Relaxed structures: Pm-3m Ti3AlC(100) on P-62m CaAgAs(10-10)

5 cells of Ti3AlC(100) on 3 of CaAgAs(10-10), with [010] along [0001]; the film is strained by +3.5% and +2.4% in the plane and −1.5% along its normal. The learned potential PET-MAD placed the film on the substrate, for up to three pairs of terminations. DFT then relaxed up to 6 Å on each side of the interface, with the rest of the substrate held and the rest of the film rigid, and the same atoms of each slab alone.

The interface (36 Ag, 15 Al, 36 As, 15 C, 36 Ca and 45 Ti atoms), relaxed in r2SCAN+rVV10:
183
Lattice="4.2642 0 0 0 21.5411 0 0 0 50.4" pbc="T T F"
As 0.001 0.005 7.656
Ca 4.263 2.899 7.744
As 0.001 7.186 7.656
Ca 4.263 10.079 7.744
As 0.001 14.366 7.656
Ca 4.263 17.259 7.744
Ag 2.132 5.588 7.913
Ag 2.132 12.768 7.913
Ag 2.132 19.948 7.913
Ag 2.127 0.902 9.205
Ag 2.127 8.082 9.205
Ag 2.127 15.263 9.205
As 2.132 3.571 9.658
As 2.132 10.751 9.658
As 2.132 17.932 9.658
Ca 4.263 5.732 10.258
Ca 4.263 12.912 10.258
Ca 4.263 20.093 10.258
Ca 4.263 2.072 11.301
Ca 4.263 9.253 11.301
Ca 4.263 16.433 11.301
As 2.131 7.178 11.822
As 2.131 14.358 11.822
As 2.131 21.539 11.822
Ag 2.132 4.486 12.31
Ag 2.132 11.667 12.31
Ag 2.132 18.847 12.31
Ag 2.132 1.798 13.862
As 0 3.59 13.862
Ca 0 6.562 13.862
Ag 2.132 8.979 13.862
As 0 10.771 13.862
Ca 0 13.742 13.862
Ag 2.132 16.159 13.862
As 0 17.951 13.862
Ca 0 20.922 13.862
Ag 2.132 4.486 15.413
Ag 2.132 11.667 15.413
Ag 2.132 18.847 15.413
As 2.132 0 15.934
As 2.132 7.18 15.934
As 2.132 14.361 15.934
Ca 0 2.104 16.435
Ca 0 9.285 16.435
Ca 0 16.465 16.435
Ca 0 5.695 17.507
Ca 0 12.875 17.507
Ca 0 20.055 17.507
As 2.132 3.59 18.007
As 2.132 10.771 18.007
As 2.132 17.951 18.007
Ag 2.132 0.896 18.528
Ag 2.132 8.076 18.528
Ag 2.132 15.257 18.528
As 0 0 20.08
Ca 0 2.971 20.08
Ag 2.132 5.388 20.08
As 0 7.18 20.08
Ca 0 10.152 20.08
Ag 2.132 12.569 20.08
As 0 14.361 20.08
Ca 0 17.332 20.08
Ag 2.132 19.749 20.08
Ag 2.132 0.896 21.632
Ag 2.132 8.076 21.632
Ag 2.132 15.257 21.632
As 2.132 3.59 22.153
As 2.132 10.771 22.153
As 2.132 17.951 22.153
Ca 0 5.695 22.653
Ca 0 12.875 22.653
Ca 0 20.055 22.653
Ca 0 2.104 23.725
Ca 0 9.285 23.725
Ca 0 16.465 23.725
As 2.132 0 24.226
As 2.132 7.18 24.226
As 2.132 14.361 24.226
Ag 2.132 4.486 24.747
Ag 2.132 11.667 24.747
Ag 2.132 18.847 24.747
As 0 3.634 26.139
Ag 2.132 1.78 26.183
Ca 0 6.66 26.253
Ca 0 20.828 26.273
Ag 2.132 9.003 26.377
As 0 10.717 26.416
Ca 0 13.776 26.382
Ag 2.132 16.167 26.461
As 0 17.881 26.461
Ag 2.132 4.566 27.499
Ag 2.132 11.645 27.785
Ag 2.132 18.848 27.951
As 2.132 0.046 28.266
As 2.132 7.106 28.355
As 2.132 14.292 28.458
Ca 0 2.086 28.555
Ca 4.264 8.827 29.535
Ca 0 5.285 29.581
Ca 4.264 16.586 29.677
As 2.132 3.518 29.876
Ca 0 12.559 29.978
Ca 4.264 20.481 30.005
Ag 2.131 1.188 30.778
As 2.132 10.485 30.828
As 2.131 18.611 30.849
Ag 2.132 6.416 31.012
Ag 2.132 14.613 30.969
Ti 2.131 3.843 32.388
C 0 8.122 32.422
C 4.264 12.485 32.539
C 4.263 16.63 32.525
C 4.263 20.978 32.472
Ti 4.263 1.626 32.639
C 4.264 3.858 32.567
Ti 0 10.324 32.567
Ti 4.264 18.779 32.642
Ti 2.132 8.382 32.683
Ti 2.131 12.357 32.689
Ti 2.131 16.753 32.671
Ti 2.131 20.86 32.704
Ti 4.264 14.566 32.827
Ti 4.264 6.039 32.915
Al 2.131 1.64 34.605
Ti 4.263 3.752 34.636
Ti 4.263 8.303 34.614
Ti 4.264 21 34.615
Al 2.131 5.973 34.702
Al 2.131 10.309 34.691
Ti 4.264 12.332 34.664
Al 2.131 14.565 34.712
Ti 0 16.754 34.657
Al 2.131 18.839 34.691
Ti 0 5.965 36.632
Ti 0 1.644 36.699
Ti 2.131 3.781 36.746
C 4.263 3.802 36.677
C 4.263 8.122 36.676
Ti 2.132 8.154 36.695
Ti 2.131 12.402 36.72
C 4.263 12.421 36.701
Ti 0 14.569 36.673
Ti 2.131 16.731 36.724
C 4.263 16.722 36.697
Ti 0 18.879 36.733
Ti 2.131 21.03 36.673
C 4.263 21.032 36.677
Ti 4.264 10.274 36.779
Al 2.131 1.649 38.748
Ti 0.001 3.801 38.746
Al 2.131 5.957 38.748
Ti 0.001 8.109 38.746
Al 2.131 10.266 38.748
Ti 0.001 12.417 38.746
Al 2.131 14.574 38.748
Ti 0.001 16.725 38.746
Al 2.131 18.882 38.748
Ti 0.001 21.034 38.746
Ti 0.001 1.646 40.769
Ti 2.13 3.799 40.776
C 4.263 3.8 40.8
Ti 0.001 5.954 40.769
Ti 2.13 8.107 40.776
C 4.263 8.108 40.8
Ti 0.001 10.262 40.769
Ti 2.13 12.415 40.776
C 4.263 12.416 40.8
Ti 0.001 14.57 40.769
Ti 2.13 16.724 40.776
C 4.263 16.725 40.8
Ti 0.001 18.878 40.769
Ti 2.13 21.032 40.776
C 4.263 21.033 40.8
Al 2.132 1.648 42.646
Al 2.132 5.956 42.646
Al 2.132 10.264 42.646
Al 2.132 14.573 42.646
Al 2.132 18.881 42.646
Ti 4.261 3.8 42.769
Ti 4.261 8.109 42.769
Ti 4.261 12.417 42.769
Ti 4.261 16.725 42.769
Ti 4.261 21.033 42.769

The strained slab of Pm-3m Ti3AlC(100) alone (15 Al, 15 C and 45 Ti atoms), relaxed in r2SCAN+rVV10:
75
Lattice="4.2642 0 0 0 21.5411 0 0 0 24" pbc="T T F"
C 0 3.797 6.8
C 0 8.106 6.8
C 0 12.414 6.799
C 0 16.722 6.8
C 0 21.03 6.8
Ti 0 1.643 7.087
Ti 2.133 3.797 7.089
Ti 0 5.951 7.087
Ti 2.133 8.106 7.089
Ti 0 10.26 7.087
Ti 2.133 12.414 7.09
Ti 0 14.568 7.087
Ti 2.133 16.722 7.089
Ti 0 18.876 7.087
Ti 2.133 21.03 7.09
Al 2.132 1.644 8.978
Ti 0.001 3.797 8.983
Al 2.132 5.952 8.978
Ti 0.001 8.105 8.983
Al 2.132 10.26 8.978
Ti 0.001 12.414 8.983
Al 2.132 14.568 8.978
Ti 0.001 16.722 8.984
Al 2.132 18.876 8.978
Ti 0.001 21.03 8.984
C 0 3.798 11.034
Ti 2.132 3.797 11.05
C 0 8.106 11.034
Ti 2.132 8.105 11.05
C 0 12.414 11.034
Ti 2.132 12.414 11.05
C 0 16.723 11.034
Ti 2.132 16.722 11.05
C 0 21.031 11.034
Ti 2.132 21.03 11.05
Ti 0.001 1.644 11.056
Ti 0.001 5.952 11.056
Ti 0.001 10.26 11.056
Ti 0.001 14.568 11.056
Ti 0.001 18.876 11.056
Al 2.132 1.645 13.096
Ti 0.002 3.796 13.095
Al 2.132 5.953 13.096
Ti 0.002 8.105 13.095
Al 2.132 10.261 13.096
Ti 0.002 12.413 13.095
Al 2.132 14.57 13.096
Ti 0.002 16.721 13.095
Al 2.132 18.878 13.096
Ti 0.002 21.029 13.095
Ti 0.002 1.641 15.117
Ti 2.131 3.795 15.124
C 4.264 3.796 15.148
Ti 0.002 5.95 15.117
Ti 2.131 8.103 15.124
C 4.264 8.104 15.148
Ti 0.002 10.258 15.117
Ti 2.131 12.411 15.124
C 4.264 12.412 15.148
Ti 0.002 14.566 15.117
Ti 2.131 16.72 15.124
C 4.264 16.72 15.148
Ti 0.002 18.874 15.117
Ti 2.131 21.028 15.124
C 4.264 21.029 15.148
Al 2.134 1.644 16.995
Al 2.134 5.952 16.995
Al 2.134 10.26 16.995
Al 2.134 14.568 16.995
Al 2.134 18.877 16.995
Ti 4.263 3.796 17.117
Ti 4.263 8.104 17.117
Ti 4.263 12.413 17.117
Ti 4.263 16.721 17.117
Ti 4.263 21.029 17.117

The interface (36 Ag, 15 Al, 36 As, 15 C, 36 Ca and 45 Ti atoms), relaxed in r2SCAN+rVV10:
183
Lattice="4.2642 0 0 0 21.5411 0 0 0 50.4" pbc="T T F"
As 0.001 0.005 7.627
As 0.001 7.186 7.627
As 0.001 14.366 7.627
Ca 4.263 2.899 7.715
Ca 4.263 10.079 7.715
Ca 4.263 17.259 7.715
Ag 2.132 5.588 7.883
Ag 2.132 12.768 7.883
Ag 2.132 19.948 7.883
Ag 2.127 0.902 9.176
Ag 2.127 8.082 9.176
Ag 2.127 15.263 9.176
As 2.132 3.571 9.629
As 2.132 10.751 9.629
As 2.132 17.932 9.629
Ca 4.263 5.732 10.228
Ca 4.263 12.912 10.228
Ca 4.263 20.093 10.228
Ca 4.263 2.072 11.271
Ca 4.263 9.253 11.271
Ca 4.263 16.433 11.271
As 2.131 7.178 11.793
As 2.131 14.358 11.793
As 2.131 21.539 11.793
Ag 2.132 4.486 12.281
Ag 2.132 11.667 12.281
Ag 2.132 18.847 12.281
Ag 2.132 1.798 13.832
As 0 3.59 13.832
Ca 0 6.562 13.832
Ag 2.132 8.979 13.832
As 0 10.771 13.832
Ca 0 13.742 13.832
Ag 2.132 16.159 13.832
As 0 17.951 13.832
Ca 0 20.922 13.832
Ag 2.132 4.486 15.384
Ag 2.132 11.667 15.384
Ag 2.132 18.847 15.384
As 2.132 0 15.905
As 2.132 7.18 15.905
As 2.132 14.361 15.905
Ca 0 2.104 16.406
Ca 0 9.285 16.406
Ca 0 16.465 16.406
Ca 0 5.695 17.477
Ca 0 12.875 17.477
Ca 0 20.055 17.477
As 2.132 3.59 17.978
As 2.132 10.771 17.978
As 2.132 17.951 17.978
Ag 2.132 0.896 18.499
Ag 2.132 8.076 18.499
Ag 2.132 15.257 18.499
As 0 0 20.051
Ca 0 2.971 20.051
Ag 2.132 5.388 20.051
As 0 7.18 20.051
Ca 0 10.152 20.051
Ag 2.132 12.569 20.051
As 0 14.361 20.051
Ca 0 17.332 20.051
Ag 2.132 19.749 20.051
Ag 2.132 0.896 21.603
Ag 2.132 8.076 21.603
Ag 2.132 15.257 21.603
As 2.132 3.59 22.124
As 2.132 10.771 22.124
As 2.132 17.951 22.124
Ca 0 5.695 22.624
Ca 0 12.875 22.624
Ca 0 20.055 22.624
Ca 0 2.104 23.696
Ca 0 9.285 23.696
Ca 0 16.465 23.696
As 2.132 0 24.196
As 2.132 7.18 24.196
As 2.132 14.361 24.196
Ag 2.132 4.486 24.717
Ag 2.132 11.667 24.717
Ag 2.132 18.847 24.717
Ag 2.133 1.772 26.198
As 0.001 3.596 26.159
Ca 0.001 6.623 26.169
Ag 2.133 8.997 26.271
As 0.001 10.73 26.343
Ca 0.001 13.743 26.333
Ca 0.001 20.878 26.257
Ag 2.133 16.149 26.375
As 0.001 17.905 26.366
Ag 2.133 4.521 27.491
Ag 2.133 11.558 27.847
Ag 2.133 18.855 27.871
As 2.133 0.085 28.271
As 2.133 7.142 28.273
As 2.133 14.304 28.428
Ca 0.001 2.1 28.718
Ca 0.001 9.06 29.075
Ca 0.002 16.488 29.222
Ca 0.001 5.468 29.385
Ca 0.002 12.648 29.896
Ca 0.002 20.355 29.934
As 2.134 3.649 29.967
As 2.134 10.524 30.563
As 2.134 18.447 30.556
Ag 2.134 1.206 30.947
Ag 2.135 14.608 31.077
Ag 2.134 6.211 31.189
Ti 2.135 3.708 32.487
Ti 2.135 8.49 32.534
Al 0.003 1.401 32.568
Ti 2.135 12.164 32.581
Al 0.003 14.609 32.599
Ti 2.135 16.908 32.58
Ti 2.135 20.547 32.578
Al 0.002 6.04 32.688
Al 0.003 10.311 32.791
Al 0.003 18.745 32.868
Ti 2.135 1.552 34.509
Ti 0.003 3.711 34.496
C 2.135 3.752 34.528
Ti 2.135 5.948 34.527
C 2.135 8.127 34.548
Ti 2.135 14.538 34.509
Ti 0.003 8.171 34.621
Ti 0.003 12.402 34.589
C 2.135 12.414 34.594
Ti 0.003 16.661 34.645
C 2.135 16.661 34.604
Ti 0.003 20.921 34.643
C 2.135 20.928 34.575
Ti 2.135 10.274 34.741
Ti 2.135 18.787 34.777
Al 0.003 1.604 36.617
Ti 2.135 3.745 36.603
Al 0.003 5.91 36.607
Ti 2.135 8.03 36.62
Ti 2.135 12.467 36.643
Ti 2.135 21.044 36.631
Al 0.003 10.244 36.676
Al 0.003 14.525 36.653
Ti 2.135 16.583 36.653
Al 0.003 18.822 36.691
Ti 2.138 1.606 38.679
Ti 0.001 3.755 38.679
C 2.134 3.761 38.693
Ti 2.138 5.914 38.679
Ti 0.001 8.063 38.679
C 2.134 8.069 38.693
Ti 2.138 10.222 38.679
Ti 0.001 12.371 38.679
C 2.134 12.377 38.693
Ti 2.138 14.531 38.679
Ti 0.001 16.679 38.679
C 2.134 16.686 38.693
Ti 2.138 18.839 38.679
Ti 0.001 20.987 38.679
C 2.134 20.994 38.693
Al 0.003 1.607 40.739
Ti 2.134 3.758 40.715
Al 0.003 5.915 40.739
Ti 2.134 8.066 40.715
Al 0.003 10.223 40.739
Ti 2.134 12.374 40.715
Al 0.003 14.532 40.739
Ti 2.134 16.683 40.715
Al 0.003 18.84 40.739
Ti 2.134 20.991 40.715
Ti 2.134 1.602 42.587
Ti 0.002 3.758 42.584
Ti 2.134 5.91 42.587
Ti 0.002 8.067 42.584
Ti 2.134 10.218 42.587
Ti 0.002 12.375 42.584
Ti 2.134 14.526 42.587
Ti 0.002 16.683 42.584
Ti 2.134 18.835 42.587
Ti 0.002 20.991 42.584
C 2.136 3.758 42.866
C 2.136 8.066 42.866
C 2.136 12.374 42.866
C 2.136 16.683 42.866
C 2.136 20.991 42.866

The strained slab of Pm-3m Ti3AlC(100) alone (15 Al, 15 C and 45 Ti atoms), relaxed in r2SCAN+rVV10:
75
Lattice="4.2642 0 0 0 21.5411 0 0 0 24" pbc="T T F"
Ti 2.137 3.751 6.826
Ti 2.137 8.058 6.826
Ti 2.138 12.367 6.826
Ti 2.137 16.675 6.826
Ti 2.137 20.983 6.826
Al 0.005 1.597 6.971
Al 0.005 5.905 6.971
Al 0.005 10.213 6.971
Al 0.005 14.521 6.971
Al 0.005 18.829 6.971
C 2.137 3.751 8.832
C 2.137 8.059 8.832
C 2.137 12.367 8.832
C 2.137 16.675 8.832
C 2.137 20.983 8.832
Ti 2.137 1.597 8.861
Ti 0.005 3.751 8.854
Ti 2.137 5.905 8.861
Ti 0.005 8.059 8.854
Ti 2.137 10.213 8.861
Ti 0.005 12.367 8.854
Ti 2.137 14.521 8.861
Ti 0.005 16.675 8.854
Ti 2.137 18.829 8.861
Ti 0.005 20.983 8.854
Al 0.005 1.597 10.901
Ti 2.137 3.75 10.881
Al 0.005 5.905 10.901
Ti 2.137 8.059 10.881
Al 0.005 10.213 10.901
Ti 2.137 12.367 10.881
Al 0.005 14.521 10.901
Ti 2.137 16.675 10.881
Al 0.005 18.83 10.901
Ti 2.137 20.983 10.881
Ti 2.139 1.599 12.932
Ti 0.002 3.747 12.932
C 2.135 3.754 12.946
Ti 2.139 5.907 12.932
Ti 0.002 8.056 12.932
C 2.135 8.062 12.946
Ti 2.139 10.215 12.932
Ti 0.002 12.364 12.932
C 2.135 12.37 12.946
Ti 2.139 14.523 12.932
Ti 0.002 16.672 12.932
C 2.135 16.678 12.946
Ti 2.139 18.832 12.932
Ti 0.002 20.98 12.932
C 2.135 20.987 12.946
Al 0.004 1.6 14.991
Ti 2.135 3.751 14.968
Al 0.004 5.908 14.991
Ti 2.135 8.059 14.968
Al 0.004 10.216 14.991
Ti 2.135 12.367 14.968
Al 0.004 14.524 14.991
Ti 2.135 16.675 14.968
Al 0.004 18.833 14.991
Ti 2.135 20.984 14.968
Ti 2.136 1.595 16.839
Ti 0.004 3.751 16.836
Ti 2.136 5.903 16.839
Ti 0.004 8.059 16.836
Ti 2.136 10.211 16.839
Ti 0.004 12.368 16.836
Ti 2.136 14.519 16.839
Ti 0.004 16.676 16.836
Ti 2.136 18.827 16.839
Ti 0.004 20.984 16.836
C 2.137 3.751 17.119
C 2.137 8.059 17.119
C 2.137 12.367 17.119
C 2.137 16.675 17.119
C 2.137 20.984 17.119

The interface (36 Ag, 15 Al, 36 As, 15 C, 36 Ca and 45 Ti atoms), relaxed in r2SCAN+rVV10:
183
Lattice="4.2642 0 0 0 21.5411 0 0 0 50.4" pbc="T T F"
Ca 4.262 1.94 7.287
Ca 4.262 9.12 7.287
Ca 4.262 16.301 7.287
As 2.13 0.12 7.676
As 2.13 7.3 7.676
As 2.13 14.481 7.676
Ag 2.128 4.766 8.415
Ag 2.128 11.946 8.415
Ag 2.128 19.126 8.415
As 4.262 3.612 9.705
Ca 4.262 6.623 9.71
As 4.262 10.793 9.705
Ca 4.262 13.804 9.71
As 4.262 17.973 9.705
Ca 4.262 20.984 9.71
Ag 2.131 1.835 9.783
Ag 2.131 9.016 9.783
Ag 2.131 16.196 9.783
Ag 2.132 4.492 11.325
Ag 2.132 11.672 11.325
Ag 2.132 18.852 11.325
As 2.131 0.01 11.845
As 2.131 7.19 11.845
As 2.131 14.371 11.845
Ca 0 2.104 12.313
Ca 0 9.285 12.313
Ca 0 16.465 12.313
Ca 0 5.695 13.384
Ca 0 12.875 13.384
Ca 0 20.055 13.384
As 2.132 3.59 13.885
As 2.132 10.771 13.885
As 2.132 17.951 13.885
Ag 2.132 0.896 14.406
Ag 2.132 8.076 14.406
Ag 2.132 15.257 14.406
As 0 0 15.958
Ca 0 2.971 15.958
Ag 2.132 5.388 15.958
As 0 7.18 15.958
Ca 0 10.152 15.958
Ag 2.132 12.569 15.958
As 0 14.361 15.958
Ca 0 17.332 15.958
Ag 2.132 19.749 15.958
Ag 2.132 0.896 17.51
Ag 2.132 8.076 17.51
Ag 2.132 15.257 17.51
As 2.132 3.59 18.031
As 2.132 10.771 18.031
As 2.132 17.951 18.031
Ca 0 5.695 18.531
Ca 0 12.875 18.531
Ca 0 20.055 18.531
Ca 0 2.104 19.603
Ca 0 9.285 19.603
Ca 0 16.465 19.603
As 2.132 0 20.103
As 2.132 7.18 20.103
As 2.132 14.361 20.103
Ag 2.132 4.486 20.624
Ag 2.132 11.667 20.624
Ag 2.132 18.847 20.624
Ag 2.132 1.798 22.176
As 0 3.59 22.176
Ca 0 6.562 22.176
Ag 2.132 8.979 22.176
As 0 10.771 22.176
Ca 0 13.742 22.176
Ag 2.132 16.159 22.176
As 0 17.951 22.176
Ca 0 20.922 22.176
Ag 2.132 4.486 23.728
Ag 2.132 11.667 23.728
Ag 2.132 18.847 23.728
As 2.132 0 24.249
As 2.132 7.18 24.249
As 2.132 14.361 24.249
Ca 0 2.104 24.749
Ca 0 9.285 24.749
Ca 0 16.465 24.749
Ca 0.001 12.809 25.759
Ca 0.001 20.016 25.758
Ca 0.001 5.725 25.866
As 2.134 17.962 26.268
As 2.132 3.597 26.421
As 2.133 10.728 26.458
Ag 2.133 15.311 26.731
Ag 2.133 0.899 26.769
Ag 2.134 8.128 26.901
As 0.001 14.47 28.039
Ag 2.135 19.811 28.204
As 0.003 0.01 28.258
Ag 2.137 5.583 28.267
Ag 2.137 12.716 28.261
Ca 4.263 2.835 28.442
Ca 0.004 17.284 28.414
As 0.002 7.279 28.501
Ca 0.003 10.213 28.772
Ag 2.134 0.781 29.822
As 2.137 18.184 30.258
Ca 0.014 5.231 30.555
Ca 0.015 13.553 30.565
Ag 2.149 7.419 30.85
Ca 0.006 20.078 30.807
As 2.147 11.54 31.114
Ag 2.147 15.808 31.091
As 2.147 3.057 31.151
Ti 0.015 2.941 32.839
Ti 2.148 9.502 32.834
C 0.015 0.693 32.891
Ti 2.147 0.816 32.946
C 0.015 5.167 32.905
C 0.016 9.418 32.913
Ti 0.016 11.541 32.913
C 0.016 13.759 32.939
Ti 2.145 18.23 32.882
Ti 0.015 15.986 32.972
C 0.013 18.243 32.99
Ti 2.147 5.158 33.054
Ti 0.016 7.309 33.081
Ti 2.148 13.718 33.059
Ti 0.015 20.268 33.606
Ti 0.016 1.056 35.036
Al 2.147 2.982 34.995
Ti 0.016 5.03 35.005
Al 2.148 7.309 35.024
Ti 0.016 9.492 35.013
Al 2.148 11.563 35.023
Ti 0.016 13.778 35.018
Al 2.147 15.928 34.996
Ti 0.015 17.904 35.068
Al 2.147 20.216 35.202
Ti 0.016 7.288 37.024
Ti 0.015 20.218 37.014
C 0.016 0.833 37.073
Ti 2.148 0.893 37.12
C 0.016 5.142 37.061
Ti 2.148 5.114 37.06
C 0.016 9.439 37.066
Ti 2.148 9.449 37.104
Ti 0.016 11.592 37.098
C 0.015 13.738 37.07
Ti 2.148 13.755 37.058
Ti 0.016 15.89 37.138
Ti 2.148 18.004 37.149
C 0.015 18.054 37.09
Ti 0.016 2.991 37.162
Ti 0.017 0.823 39.13
Al 2.147 2.979 39.132
Ti 0.017 5.131 39.13
Al 2.147 7.288 39.132
Ti 0.017 9.439 39.13
Al 2.147 11.596 39.132
Ti 0.017 13.747 39.13
Al 2.147 15.904 39.132
Ti 0.017 18.055 39.13
Al 2.147 20.212 39.132
C 0.015 0.822 41.184
Ti 2.146 0.821 41.159
Ti 0.017 2.976 41.153
C 0.015 5.13 41.184
Ti 2.146 5.129 41.159
Ti 0.017 7.284 41.153
C 0.015 9.438 41.184
Ti 2.146 9.438 41.159
Ti 0.017 11.592 41.153
C 0.015 13.747 41.184
Ti 2.146 13.746 41.159
Ti 0.017 15.9 41.153
C 0.015 18.055 41.184
Ti 2.146 18.054 41.159
Ti 0.017 20.209 41.153
Al 2.149 2.978 43.03
Al 2.149 7.286 43.03
Al 2.149 11.595 43.03
Al 2.149 15.903 43.03
Al 2.149 20.211 43.03
Ti 0.013 0.823 43.153
Ti 0.013 5.131 43.153
Ti 0.013 9.439 43.153
Ti 0.013 13.747 43.153
Ti 0.013 18.055 43.153
